Relaxed structures from a DFT study of atomic I adsorbed on Ru/Si-terminated CsCl-type RuSi(110) precovered with 2.9 Me-amd per nm²

They can include metastable forms and reference structures, such as a clean host or a free molecule. Learned potentials proposed many of the starting structures, and made any amorphous part.

A slab (C20H45N10Ru56Si56), relaxed in rev-vdW-DF2 with the first 56 atoms held:
187
Lattice="14.3579 0 0 -4.786 11.8446 0 0 0 25" pbc="T T F"
Si 3.59 0 6
Si 10.768 0 6
Ru 1.196 0.846 6
Ru 8.375 0.846 6
Si 5.982 1.692 6
Si 13.161 1.692 6
Ru 3.59 2.538 6
Ru 10.768 2.538 6
Si 1.196 3.384 6
Si 8.375 3.384 6
Ru -1.196 4.23 6
Ru 5.982 4.23 6
Si 3.59 5.076 6
Si 10.768 5.076 6
Ru 1.196 5.922 6
Ru 8.375 5.922 6
Si -1.196 6.768 6
Si 5.982 6.768 6
Ru 3.59 7.614 6
Ru 10.768 7.614 6
Si 1.197 8.46 6
Si 8.375 8.46 6
Ru -1.196 9.306 6
Ru 5.982 9.306 6
Si -3.59 10.152 6
Si 3.59 10.152 6
Ru 1.197 10.999 6
Ru 8.375 10.999 6
Si 0 0 8.072
Si 7.179 0 8.072
Ru 4.786 0.846 8.072
Ru 11.965 0.846 8.072
Si 2.393 1.692 8.072
Si 9.572 1.692 8.072
Ru 0 2.538 8.072
Ru 7.179 2.538 8.072
Si 4.786 3.384 8.072
Si 11.965 3.384 8.072
Ru 2.393 4.23 8.072
Ru 9.572 4.23 8.072
Si 0 5.076 8.072
Si 7.179 5.076 8.072
Ru -2.393 5.922 8.072
Ru 4.786 5.922 8.072
Si 2.393 6.768 8.072
Si 9.572 6.768 8.072
Ru 0 7.614 8.072
Ru 7.179 7.614 8.072
Si -2.393 8.46 8.072
Si 4.786 8.46 8.072
Ru 2.393 9.306 8.072
Ru 9.572 9.306 8.072
Si 0 10.152 8.072
Si 7.179 10.152 8.072
Ru -2.393 10.999 8.072
Ru 4.786 10.999 8.072
Ru -1.211 9.326 10.028
Ru 1.244 11.031 10.045
Ru 1.248 0.79 10.135
Ru 8.389 0.859 10.135
Ru 3.541 2.579 10.116
Ru 10.786 2.552 10.127
Ru -1.192 4.242 10.079
Ru 5.971 4.211 10.132
Ru 1.225 5.894 10.119
Ru 8.389 5.853 10.113
Ru 3.628 7.584 10.126
Ru 10.696 7.619 10.085
Ru 5.948 9.361 10.112
Ru 8.4 10.998 10.148
Si 10.78 0.003 10.212
Si 5.971 1.679 10.183
Si 13.183 1.704 10.193
Si 1.194 3.394 10.195
Si 8.373 3.376 10.215
Si 3.585 5.076 10.235
Si 10.77 5.087 10.193
Si -1.223 6.807 10.17
Si 5.981 6.77 10.186
Si 1.157 8.494 10.179
Si 8.38 8.463 10.182
Si 3.579 10.15 10.218
Si -1.168 11.793 10.207
Si -3.532 10.116 10.296
Ru 4.783 0.838 12.107
Si 9.572 1.69 12.133
Ru 0.016 2.559 12.113
Ru -2.392 5.943 12.101
Ru -0.058 7.644 12.117
Ru 7.18 7.615 12.091
Ru 2.326 9.307 12.123
Si 0.031 0.014 12.178
Ru 11.957 0.839 12.237
Si 2.395 1.699 12.229
Ru 7.203 2.548 12.249
Si 4.786 3.322 12.191
Si 11.995 3.43 12.176
Si -0.009 5.122 12.237
Si 7.155 5.106 12.174
Si 2.309 6.822 12.22
Si 9.575 6.772 12.199
Si 4.742 8.446 12.227
Si 7.196 10.115 12.162
Si 2.337 11.801 12.199
Ru 9.543 4.181 12.256
Ru 2.422 4.274 12.272
Ru 4.766 5.878 12.255
Ru 9.606 9.286 12.299
Ru -2.304 10.97 12.305
Ru 4.837 11.036 12.263
Si -2.394 8.414 12.815
Si -0.055 10.044 12.828
N 11.696 0.892 14.345
N 7.348 2.732 14.365
N 9.27 4.074 14.369
N 2.553 4.565 14.384
N 4.528 5.826 14.372
N 5.06 11.302 14.377
H 13.506 1.912 14.512
N 9.579 9.204 14.458
N -2.24 11.262 14.475
H 0.544 0.016 14.579
H 5.875 1.261 14.571
H 1.005 3.193 14.619
H 11.131 4.989 14.592
H 6.454 6.611 14.587
N -2.694 8.194 14.633
H 3.622 9.817 14.627
H 7.993 10.567 14.625
N -0.152 10.259 14.663
H -0.786 7.391 14.816
H 1.515 9.048 14.901
C 10.687 0.296 14.992
C 8.231 3.51 15.001
C 3.464 5.322 15.008
C 12.612 1.72 15.122
H 7.578 8.918 15.135
C 8.378 9.682 15.146
C 1.458 0.089 15.177
C 6.301 2.088 15.156
C 1.457 4.023 15.177
C 10.198 4.87 15.161
C 5.523 6.54 15.167
C 10.501 8.6 15.19
C 4.065 10.638 15.202
C -1.193 10.932 15.209
H 1.669 1.164 15.327
H 0.65 4.77 15.339
H 9.803 5.89 15.341
H 12.179 2.71 15.368
H 5.464 2.783 15.38
C -1.681 7.527 15.444
H 5.208 7.581 15.387
C 0.882 9.701 15.523
H 3.243 11.329 15.471
H -2.001 6.525 15.78
H 1.524 10.477 15.966
H 12.934 1.231 16.059
H 6.683 1.672 16.107
H 10.443 4.406 16.134
H 5.75 6.029 16.119
H 4.491 10.22 16.133
H 1.788 3.641 16.159
H 8.576 9.979 16.189
H -3.541 11.479 16.16
H -1.402 8.123 16.328
H 0.461 9.091 16.339
C 10.482 0.593 16.467
C 8.029 3.803 16.479
C 3.259 5.651 16.478
H 9.418 0.558 16.727
H 10.858 1.589 16.724
H 8.352 4.824 16.717
H 2.191 5.731 16.71
H 3.728 6.607 16.736
C 10.259 8.328 16.661
C -1.114 11.326 16.668
H 3.284 0.499 16.812
H 6.974 3.716 16.758
H 9.225 7.998 16.83
H 10.929 7.552 17.042
H -0.083 11.299 17.032
H 8.606 3.114 17.119
H 3.686 4.878 17.139
H 6.218 11.707 17.107
H 10.418 9.236 17.267
H -1.713 10.653 17.305

A slab (C20H45N10Ru56Si56), relaxed in rev-vdW-DF2 with the first 56 atoms held:
187
Lattice="14.3579 0 0 -4.786 11.8446 0 0 0 25" pbc="T T F"
Si 3.59 0 6
Si 10.768 0 6
Ru 1.196 0.846 6
Ru 8.375 0.846 6
Si 5.982 1.692 6
Si 13.161 1.692 6
Ru 3.59 2.538 6
Ru 10.768 2.538 6
Si 1.196 3.384 6
Si 8.375 3.384 6
Ru -1.196 4.23 6
Ru 5.982 4.23 6
Si 3.59 5.076 6
Si 10.768 5.076 6
Ru 1.196 5.922 6
Ru 8.375 5.922 6
Si -1.196 6.768 6
Si 5.982 6.768 6
Ru 3.59 7.614 6
Ru 10.768 7.614 6
Si 1.197 8.46 6
Si 8.375 8.46 6
Ru -1.196 9.306 6
Ru 5.982 9.306 6
Si -3.59 10.152 6
Si 3.59 10.152 6
Ru 1.197 10.999 6
Ru 8.375 10.999 6
Si 0 0 8.072
Si 7.179 0 8.072
Ru 4.786 0.846 8.072
Ru 11.965 0.846 8.072
Si 2.393 1.692 8.072
Si 9.572 1.692 8.072
Ru 0 2.538 8.072
Ru 7.179 2.538 8.072
Si 4.786 3.384 8.072
Si 11.965 3.384 8.072
Ru 2.393 4.23 8.072
Ru 9.572 4.23 8.072
Si 0 5.076 8.072
Si 7.179 5.076 8.072
Ru -2.393 5.922 8.072
Ru 4.786 5.922 8.072
Si 2.393 6.768 8.072
Si 9.572 6.768 8.072
Ru 0 7.614 8.072
Ru 7.179 7.614 8.072
Si -2.393 8.46 8.072
Si 4.786 8.46 8.072
Ru 2.393 9.306 8.072
Ru 9.572 9.306 8.072
Si 0 10.152 8.072
Si 7.179 10.152 8.072
Ru -2.393 10.999 8.072
Ru 4.786 10.999 8.072
Ru -1.212 9.326 10.028
Ru 1.244 11.031 10.045
Ru 1.248 0.79 10.135
Ru 8.389 0.858 10.136
Ru 3.541 2.579 10.116
Ru 10.786 2.552 10.127
Ru -1.192 4.242 10.079
Ru 5.971 4.211 10.132
Ru 1.225 5.894 10.119
Ru 8.389 5.853 10.113
Ru 3.628 7.584 10.126
Ru 10.696 7.619 10.085
Ru 5.948 9.361 10.111
Ru 8.4 10.998 10.148
Si 10.78 0.002 10.212
Si 5.971 1.679 10.183
Si 13.183 1.704 10.193
Si 1.194 3.394 10.195
Si 8.373 3.376 10.215
Si 3.584 5.076 10.235
Si 10.77 5.087 10.193
Si -1.223 6.807 10.17
Si 5.98 6.77 10.186
Si 1.157 8.494 10.179
Si 8.38 8.463 10.182
Si 3.58 10.15 10.219
Si -1.168 11.793 10.208
Si -3.532 10.115 10.296
Ru 4.782 0.838 12.107
Si 9.572 1.689 12.133
Ru 0.017 2.558 12.113
Ru -2.391 5.943 12.101
Ru -0.058 7.645 12.117
Ru 7.179 7.614 12.09
Ru 2.326 9.307 12.123
Si 0.031 0.014 12.178
Ru 11.957 0.839 12.236
Si 2.395 1.698 12.23
Ru 7.203 2.547 12.249
Si 4.786 3.322 12.19
Si 11.995 3.43 12.175
Si -0.008 5.122 12.237
Si 7.156 5.106 12.174
Si 2.309 6.823 12.22
Si 9.576 6.772 12.199
Si 4.742 8.445 12.227
Si 7.196 10.114 12.162
Si 2.337 11.801 12.2
Ru 9.543 4.181 12.256
Ru 2.422 4.275 12.272
Ru 4.766 5.878 12.255
Ru 9.605 9.286 12.3
Ru -2.304 10.969 12.304
Ru 4.838 11.035 12.264
Si -2.394 8.413 12.815
Si -0.054 10.046 12.83
N 11.697 0.893 14.344
N 7.347 2.734 14.366
N 9.27 4.075 14.369
N 2.555 4.562 14.384
N 4.53 5.822 14.372
N 5.061 11.304 14.378
H 13.508 1.913 14.512
N 9.578 9.199 14.459
N -2.244 11.262 14.475
H 0.537 0.005 14.58
H 5.874 1.264 14.572
H 1.003 3.194 14.617
H 11.131 4.991 14.592
H 6.456 6.609 14.585
N -2.693 8.192 14.633
H 3.625 9.818 14.63
H 7.991 10.561 14.629
N -0.153 10.265 14.665
H -0.783 7.394 14.816
H 1.514 9.055 14.907
C 10.688 0.299 14.992
C 8.231 3.512 15.001
C 3.468 5.316 15.009
C 12.613 1.724 15.12
H 7.576 8.909 15.13
C 8.376 9.674 15.146
C 1.451 0.086 15.176
C 6.299 2.092 15.157
C 1.459 4.02 15.178
C 10.199 4.87 15.161
C 5.527 6.535 15.167
C 10.501 8.597 15.19
C 4.07 10.638 15.205
C -1.195 10.938 15.209
H 1.656 1.162 15.321
H 0.655 4.769 15.345
H 9.804 5.89 15.344
H 12.18 2.715 15.361
H 5.463 2.787 15.378
C -1.678 7.529 15.444
H 5.211 7.574 15.394
C 0.881 9.711 15.526
H 3.249 11.327 15.479
H -1.996 6.527 15.782
H 1.523 10.489 15.966
H 12.931 1.238 16.06
H 6.68 1.678 16.108
H 10.444 4.406 16.134
H 5.758 6.019 16.116
H 4.501 10.218 16.134
H 1.791 3.633 16.157
H 8.571 9.966 16.192
H -3.543 11.478 16.161
H -1.4 8.127 16.326
H 0.46 9.105 16.345
C 10.484 0.6 16.466
C 8.03 3.806 16.479
C 3.268 5.637 16.481
H 9.421 0.555 16.73
H 10.851 1.6 16.718
H 8.352 4.827 16.717
H 2.201 5.719 16.717
H 3.74 6.59 16.744
C 10.26 8.322 16.661
C -1.117 11.337 16.666
H 3.277 0.509 16.807
H 6.975 3.719 16.759
H 9.228 7.988 16.831
H 10.934 7.55 17.041
H -0.084 11.317 17.029
H 8.606 3.118 17.119
H 3.696 4.859 17.136
H 6.23 11.721 17.108
H 10.415 9.231 17.267
H -1.71 10.664 17.307

A slab (C20H45N10Ru56Si56), relaxed in rev-vdW-DF2 with the first 56 atoms held:
187
Lattice="14.3579 0 0 -4.786 11.8446 0 0 0 25" pbc="T T F"
Si 3.59 0 6
Si 10.768 0 6
Ru 1.196 0.846 6
Ru 8.375 0.846 6
Si 5.982 1.692 6
Si 13.161 1.692 6
Ru 3.59 2.538 6
Ru 10.768 2.538 6
Si 1.196 3.384 6
Si 8.375 3.384 6
Ru -1.196 4.23 6
Ru 5.982 4.23 6
Si 3.59 5.076 6
Si 10.768 5.076 6
Ru 1.196 5.922 6
Ru 8.375 5.922 6
Si -1.196 6.768 6
Si 5.982 6.768 6
Ru 3.59 7.614 6
Ru 10.768 7.614 6
Si 1.197 8.46 6
Si 8.375 8.46 6
Ru -1.196 9.306 6
Ru 5.982 9.306 6
Si -3.59 10.152 6
Si 3.59 10.152 6
Ru 1.197 10.999 6
Ru 8.375 10.999 6
Si 0 0 8.072
Si 7.179 0 8.072
Ru 4.786 0.846 8.072
Ru 11.965 0.846 8.072
Si 2.393 1.692 8.072
Si 9.572 1.692 8.072
Ru 0 2.538 8.072
Ru 7.179 2.538 8.072
Si 4.786 3.384 8.072
Si 11.965 3.384 8.072
Ru 2.393 4.23 8.072
Ru 9.572 4.23 8.072
Si 0 5.076 8.072
Si 7.179 5.076 8.072
Ru -2.393 5.922 8.072
Ru 4.786 5.922 8.072
Si 2.393 6.768 8.072
Si 9.572 6.768 8.072
Ru 0 7.614 8.072
Ru 7.179 7.614 8.072
Si -2.393 8.46 8.072
Si 4.786 8.46 8.072
Ru 2.393 9.306 8.072
Ru 9.572 9.306 8.072
Si 0 10.152 8.072
Si 7.179 10.152 8.072
Ru -2.393 10.999 8.072
Ru 4.786 10.999 8.072
Ru 1.2 0.8 10.072
Ru 8.419 0.8 10.113
Ru 3.653 2.504 10.084
Ru 10.768 2.543 10.142
Ru -1.233 4.293 10.108
Ru 5.957 4.283 10.109
Ru 1.196 5.922 10.103
Ru 8.377 5.922 10.14
Ru 3.627 7.551 10.106
Ru 10.792 7.561 10.108
Ru -1.261 9.34 10.082
Ru 5.981 9.302 10.139
Ru 1.193 11.044 10.074
Ru 8.329 11.044 10.11
Si 10.767 0 10.227
Si 5.974 1.668 10.183
Si 13.176 1.7 10.189
Si 1.223 3.362 10.165
Si 8.365 3.375 10.182
Si 3.582 5.054 10.223
Si 10.774 5.083 10.226
Si -1.19 6.789 10.222
Si 5.976 6.76 10.225
Si 1.169 8.483 10.165
Si 8.386 8.467 10.178
Si 3.573 10.146 10.189
Si -3.582 10.176 10.18
Si 3.59 -0.001 10.346
Ru 7.152 2.533 12.089
Ru 0.019 2.578 12.084
Ru 2.376 4.152 12.129
Ru 0.014 7.694 12.127
Ru 2.378 9.262 12.085
Ru 9.591 9.314 12.086
Si 0.013 0.056 12.191
Si 9.523 1.726 12.186
Si 4.724 3.341 12.199
Si 12.024 3.361 12.167
Si 7.188 5.02 12.175
Si 0.022 5.12 12.244
Si 2.365 6.724 12.233
Si 9.56 6.828 12.185
Si -2.337 8.505 12.193
Si 4.729 8.481 12.16
Si 7.223 10.121 12.179
Si 2.382 11.785 12.204
Ru 4.843 0.774 12.324
Ru 11.93 0.815 12.261
Ru 9.61 4.254 12.255
Ru 4.823 5.938 12.279
Ru 11.925 5.907 12.276
Ru 7.141 7.591 12.25
Ru 4.821 11.026 12.262
Ru -2.453 11.066 12.319
Si 2.282 1.688 12.851
Si 0.119 10.153 12.855
N 11.692 0.722 14.374
N 9.785 4.394 14.372
N 11.756 5.664 14.388
N 4.997 6.189 14.397
N 6.969 7.458 14.362
N 5.056 11.128 14.376
N 5.003 0.791 14.503
H 13.508 1.734 14.536
H 7.912 3.483 14.499
H 8.551 8.814 14.495
N -2.632 11.046 14.496
H 4.52 2.829 14.639
H 3.109 5.321 14.579
H -0.976 6.946 14.579
H 3.606 9.632 14.552
N 2.011 1.513 14.678
H -2.12 9.018 14.651
N 0.372 10.324 14.683
H 1.864 3.576 14.808
H 0.67 8.274 14.789
C 10.722 0.061 15.017
C 10.801 4.971 15.023
C 6.01 6.803 15.023
C 1.926 0.28 15.228
C 12.65 1.48 15.172
C 5.091 2.075 15.192
H 6.138 2.429 15.244
C 8.745 3.74 15.164
C 3.915 5.671 15.232
C -1.532 6.234 15.199
C 8.001 8.126 15.15
H -3.766 9.385 15.194
C -2.727 9.76 15.182
C 4.086 10.393 15.181
C 0.416 11.556 15.241
H 12.224 2.438 15.534
C 1.755 2.707 15.475
H -0.805 5.463 15.53
C 0.664 9.134 15.476
H 9.097 2.792 15.618
H 8.741 7.409 15.562
H 3.28 11.054 15.556
H 0.727 2.739 15.874
H 4.231 4.813 15.854
H 3.496 6.447 15.901
H 1.662 9.175 15.944
H 13.021 0.907 16.041
H 8.349 4.394 15.964
H 7.579 8.72 15.983
H 4.553 9.882 16.044
H -1.908 6.767 16.09
H 4.681 2.04 16.214
H -2.354 9.805 16.219
H 2.468 2.815 16.311
H -0.093 8.952 16.258
C 10.605 0.212 16.524
C 10.889 4.841 16.534
C 6.082 6.758 16.539
C 1.516 0.147 16.679
C 0.728 11.687 16.717
H 9.561 0.132 16.849
H -4.086 11.26 16.778
H 6.339 0.552 16.878
H 10.986 1.183 16.857
H 10.291 4.008 16.912
H 11.928 4.681 16.851
H 5.532 5.906 16.947
H 7.122 6.682 16.88
H 10.536 5.761 17.032
H 5.656 7.674 16.984
H 1.176 1.097 17.098
H 6.392 11.275 17.053
H 1.005 10.73 17.166
H 4.644 0.234 17.269
H -2.436 11.628 17.3

A slab (C20H45N10Ru56Si56), relaxed in rev-vdW-DF2 with the first 56 atoms held:
187
Lattice="14.3579 0 0 -4.786 11.8446 0 0 0 25" pbc="T T F"
Si 3.59 0 6
Si 10.768 0 6
Ru 1.196 0.846 6
Ru 8.375 0.846 6
Si 5.982 1.692 6
Si 13.161 1.692 6
Ru 3.59 2.538 6
Ru 10.768 2.538 6
Si 1.196 3.384 6
Si 8.375 3.384 6
Ru -1.196 4.23 6
Ru 5.982 4.23 6
Si 3.59 5.076 6
Si 10.768 5.076 6
Ru 1.196 5.922 6
Ru 8.375 5.922 6
Si -1.196 6.768 6
Si 5.982 6.768 6
Ru 3.59 7.614 6
Ru 10.768 7.614 6
Si 1.197 8.46 6
Si 8.375 8.46 6
Ru -1.196 9.306 6
Ru 5.982 9.306 6
Si -3.59 10.152 6
Si 3.59 10.152 6
Ru 1.197 10.999 6
Ru 8.375 10.999 6
Si 0 0 8.072
Si 7.179 0 8.072
Ru 4.786 0.846 8.072
Ru 11.965 0.846 8.072
Si 2.393 1.692 8.072
Si 9.572 1.692 8.072
Ru 0 2.538 8.072
Ru 7.179 2.538 8.072
Si 4.786 3.384 8.072
Si 11.965 3.384 8.072
Ru 2.393 4.23 8.072
Ru 9.572 4.23 8.072
Si 0 5.076 8.072
Si 7.179 5.076 8.072
Ru -2.393 5.922 8.072
Ru 4.786 5.922 8.072
Si 2.393 6.768 8.072
Si 9.572 6.768 8.072
Ru 0 7.614 8.072
Ru 7.179 7.614 8.072
Si -2.393 8.46 8.072
Si 4.786 8.46 8.072
Ru 2.393 9.306 8.072
Ru 9.572 9.306 8.072
Si 0 10.152 8.072
Si 7.179 10.152 8.072
Ru -2.393 10.999 8.072
Ru 4.786 10.999 8.072
Ru 1.199 0.8 10.074
Ru 8.421 0.8 10.112
Ru 3.653 2.503 10.085
Ru 10.768 2.541 10.14
Ru -1.232 4.292 10.106
Ru 5.957 4.283 10.108
Ru 1.197 5.92 10.102
Ru 8.375 5.92 10.139
Ru 3.625 7.553 10.107
Ru 10.793 7.561 10.106
Ru -1.26 9.341 10.084
Ru 5.982 9.301 10.142
Ru 1.193 11.044 10.072
Ru 8.329 11.045 10.111
Si 10.768 0 10.227
Si 5.973 1.667 10.182
Si 13.178 1.7 10.189
Si 1.224 3.363 10.166
Si 8.363 3.374 10.179
Si 3.582 5.056 10.222
Si 10.774 5.083 10.222
Si -1.188 6.788 10.219
Si 5.976 6.761 10.226
Si 1.171 8.483 10.165
Si 8.385 8.468 10.178
Si 3.574 10.145 10.189
Si -3.581 10.177 10.182
Si -1.2 11.843 10.35
Ru 7.153 2.532 12.088
Ru 0.02 2.582 12.085
Ru 2.382 4.153 12.129
Ru 0.016 7.689 12.125
Ru 2.373 9.268 12.085
Ru 9.595 9.309 12.083
Si 0.006 0.06 12.2
Si 9.525 1.725 12.186
Si 4.727 3.334 12.197
Si 12.028 3.364 12.158
Si 7.19 5.017 12.179
Si 0.025 5.122 12.247
Si 2.371 6.725 12.244
Si 9.56 6.823 12.174
Si -2.324 8.51 12.189
Si 4.725 8.484 12.169
Si 7.228 10.118 12.183
Si 2.383 11.788 12.193
Ru 4.843 0.767 12.326
Ru 11.93 0.821 12.262
Ru 9.609 4.254 12.252
Ru 4.825 5.942 12.274
Ru 11.925 5.908 12.271
Ru 7.142 7.59 12.254
Ru 4.822 11.03 12.263
Ru -2.46 11.065 12.327
Si 2.296 1.697 12.854
Si 0.09 10.141 12.86
N 11.726 0.686 14.377
N 9.828 4.341 14.363
N 11.759 5.667 14.38
N 5.014 6.164 14.386
N 6.983 7.437 14.37
N 5.08 11.106 14.377
N 5.038 0.772 14.505
H 7.944 3.467 14.536
H 8.817 8.438 14.477
H -2.974 8.97 14.537
H 3.246 10.132 14.55
N -2.674 11.053 14.515
H 13.176 2.179 14.573
H 3.365 4.905 14.573
H -1.115 7.103 14.599
N 2.076 1.532 14.682
H 4.565 2.811 14.657
N 0.388 10.305 14.684
H 1.592 3.548 14.794
H 0.633 8.247 14.787
C 10.853 4.908 15.009
C 5.984 6.835 15.023
C 6.07 11.739 15.016
C 12.738 1.37 15.173
C 5.148 2.055 15.195
H 6.195 2.407 15.224
C 8.836 3.621 15.156
C 3.948 5.591 15.2
C -1.56 6.294 15.188
C 8.04 8.072 15.159
C -2.872 9.797 15.246
C 4.125 10.341 15.172
C 0.48 11.538 15.235
C 2.046 0.304 15.252
H 13.572 0.689 15.441
H -0.738 5.588 15.433
H 9.193 2.614 15.457
C 1.757 2.707 15.486
C 0.692 9.111 15.466
H 4.536 9.36 15.485
H 3.244 6.366 15.567
H 7.672 8.949 15.726
H 8.518 7.364 15.863
H 1.717 9.122 15.874
H -2.023 9.567 15.912
H -3.794 9.818 15.855
H 12.327 1.811 16.099
H 0.83 2.57 16.069
H 8.531 4.18 16.059
H 4.329 5.026 16.07
H -1.951 6.723 16.127
H 3.79 10.889 16.071
H 4.761 2.015 16.227
H 2.572 2.986 16.177
H -0.018 8.956 16.297
C 11.01 4.665 16.5
C 5.931 6.898 16.54
C 6.231 11.535 16.513
C 0.894 11.669 16.685
C 1.908 0.217 16.756
H 6.507 0.543 16.782
H 10.558 3.712 16.796
H 12.07 4.633 16.778
H 5.814 10.574 16.831
H 7.291 11.55 16.797
H 4.911 7.112 16.885
H 6.593 7.665 16.949
H 6.226 5.93 16.979
H 0.855 0.061 17.05
H 10.509 0.483 17.089
H 10.533 5.462 17.095
H 1.218 10.715 17.108
H 2.256 1.134 17.243
H -2.305 11.217 17.157
H 4.85 0.202 17.303

A slab (C20H45IN10Ru56Si56), relaxed in rev-vdW-DF2 with the first 56 atoms held:
188
Lattice="14.3579 0 0 -4.786 11.8446 0 0 0 25" pbc="T T F"
Si 3.59 0 6
Si 10.768 0 6
Ru 1.196 0.846 6
Ru 8.375 0.846 6
Si 5.982 1.692 6
Si 13.161 1.692 6
Ru 3.59 2.538 6
Ru 10.768 2.538 6
Si 1.196 3.384 6
Si 8.375 3.384 6
Ru -1.196 4.23 6
Ru 5.982 4.23 6
Si 3.59 5.076 6
Si 10.768 5.076 6
Ru 1.196 5.922 6
Ru 8.375 5.922 6
Si -1.196 6.768 6
Si 5.982 6.768 6
Ru 3.59 7.614 6
Ru 10.768 7.614 6
Si 1.197 8.46 6
Si 8.375 8.46 6
Ru -1.196 9.306 6
Ru 5.982 9.306 6
Si -3.59 10.152 6
Si 3.59 10.152 6
Ru 1.197 10.999 6
Ru 8.375 10.999 6
Si 0 0 8.072
Si 7.179 0 8.072
Ru 4.786 0.846 8.072
Ru 11.965 0.846 8.072
Si 2.393 1.692 8.072
Si 9.572 1.692 8.072
Ru 0 2.538 8.072
Ru 7.179 2.538 8.072
Si 4.786 3.384 8.072
Si 11.965 3.384 8.072
Ru 2.393 4.23 8.072
Ru 9.572 4.23 8.072
Si 0 5.076 8.072
Si 7.179 5.076 8.072
Ru -2.393 5.922 8.072
Ru 4.786 5.922 8.072
Si 2.393 6.768 8.072
Si 9.572 6.768 8.072
Ru 0 7.614 8.072
Ru 7.179 7.614 8.072
Si -2.393 8.46 8.072
Si 4.786 8.46 8.072
Ru 2.393 9.306 8.072
Ru 9.572 9.306 8.072
Si 0 10.152 8.072
Si 7.179 10.152 8.072
Ru -2.393 10.999 8.072
Ru 4.786 10.999 8.072
Ru -1.214 9.328 10.031
Ru 1.242 0.799 10.119
Ru 8.39 0.842 10.142
Ru 10.775 2.543 10.129
Ru 3.541 2.597 10.129
Ru -1.211 4.227 10.075
Ru 5.982 4.176 10.115
Ru 1.181 5.895 10.084
Ru 8.381 5.877 10.114
Ru 3.624 7.623 10.059
Ru 10.707 7.614 10.083
Ru 5.979 9.352 10.125
Ru 1.242 11.022 10.054
Ru 8.409 10.996 10.146
Si 5.982 1.67 10.19
Si 13.182 1.707 10.191
Si 1.191 3.418 10.192
Si 8.378 3.37 10.205
Si 10.781 5.091 10.19
Si -1.2 6.815 10.183
Si 5.973 6.774 10.162
Si 1.173 8.464 10.199
Si 8.385 8.458 10.215
Si 3.575 10.143 10.229
Si -1.167 11.8 10.202
Si 5.992 11.843 10.219
Si 3.547 5.115 10.261
Si -3.535 10.114 10.278
Ru 4.79 0.847 12.109
Si 9.572 1.684 12.142
Ru 0.022 2.568 12.111
Si 7.17 5.058 12.123
Ru -2.36 5.939 12.104
Ru 7.143 7.601 12.143
Ru 2.317 9.263 12.141
Si 0.011 0.023 12.16
Ru 11.962 0.837 12.237
Si 2.381 1.695 12.172
Si 4.785 3.37 12.187
Si 12.003 3.432 12.16
Ru 9.554 4.217 12.242
Ru 4.833 5.941 12.159
Si 9.593 6.774 12.172
Ru -0.042 7.69 12.153
Si 4.646 8.443 12.167
Si 7.216 10.117 12.163
Si 2.339 11.756 12.21
Ru 7.23 2.555 12.259
Ru 2.381 4.298 12.3
Si 0.035 5.174 12.259
Ru 9.62 9.257 12.3
Ru -2.351 11 12.288
Ru 4.846 11.027 12.285
Si 2.266 6.732 12.844
Si -2.357 8.435 12.795
Si -0.068 10.163 12.85
N 11.731 0.889 14.345
N 7.454 2.772 14.365
N 9.392 4.088 14.353
N 5.175 11.198 14.404
H 13.481 2.028 14.483
H 3.081 2.162 14.497
N 2.583 4.207 14.465
H 11.212 5.11 14.49
N 9.596 9.105 14.459
N -2.423 11.29 14.46
H -4.499 11.565 14.481
H 5.792 1.527 14.579
N -2.62 8.221 14.617
H 3.91 9.567 14.636
I 6.005 6.426 14.736
N 2.266 6.494 14.674
H 7.969 10.414 14.654
N -0.188 10.676 14.657
H -0.657 7.572 14.768
H 2.013 8.512 14.84
H 1.856 10.457 14.828
C 10.797 0.204 15.013
C 8.374 3.511 14.999
C 12.615 1.765 15.11
C 10.339 4.888 15.121
C -3.639 11.735 15.133
C 6.36 2.255 15.173
C 2.798 2.963 15.191
C 2.46 5.279 15.227
C 10.556 8.553 15.183
H 7.613 8.747 15.157
C 8.384 9.535 15.163
C -1.341 11.144 15.198
C 4.434 10.287 15.268
H 1.173 0.965 15.361
H 12.122 2.715 15.387
H 9.894 5.857 15.415
C -1.534 7.683 15.427
H 5.663 3.068 15.457
C 2.169 7.666 15.517
C 1.004 10.66 15.487
H 1.883 2.652 15.726
H -1.762 6.681 15.837
H 3.607 3.051 15.935
H 5.106 9.72 15.94
H 3.679 10.803 15.89
H 12.993 1.282 16.029
H 10.703 4.372 16.029
H 1.19 11.628 15.971
H 6.713 1.761 16.097
H 3.092 7.847 16.096
H -3.837 11.184 16.066
H 1.307 7.62 16.206
H 8.583 9.827 16.207
H -1.265 8.358 16.258
H 0.967 9.884 16.271
C 10.692 0.396 16.515
C 8.222 3.704 16.497
H 7.181 3.953 16.741
C 2.532 5.158 16.731
C 10.353 8.268 16.657
C -1.299 11.524 16.662
H 4.186 0.518 16.807
H 10.91 1.435 16.791
H 9.69 0.153 16.881
H 8.846 4.517 16.875
H 9.33 7.921 16.851
H 8.485 2.784 17.046
H 3.562 4.914 17.04
H 11.047 7.501 17.012
H -2.271 11.835 17.049
H 1.88 4.35 17.092
H 6.622 11.596 17.055
H 2.245 6.082 17.237
H 10.52 9.173 17.266
H -0.926 10.691 17.277
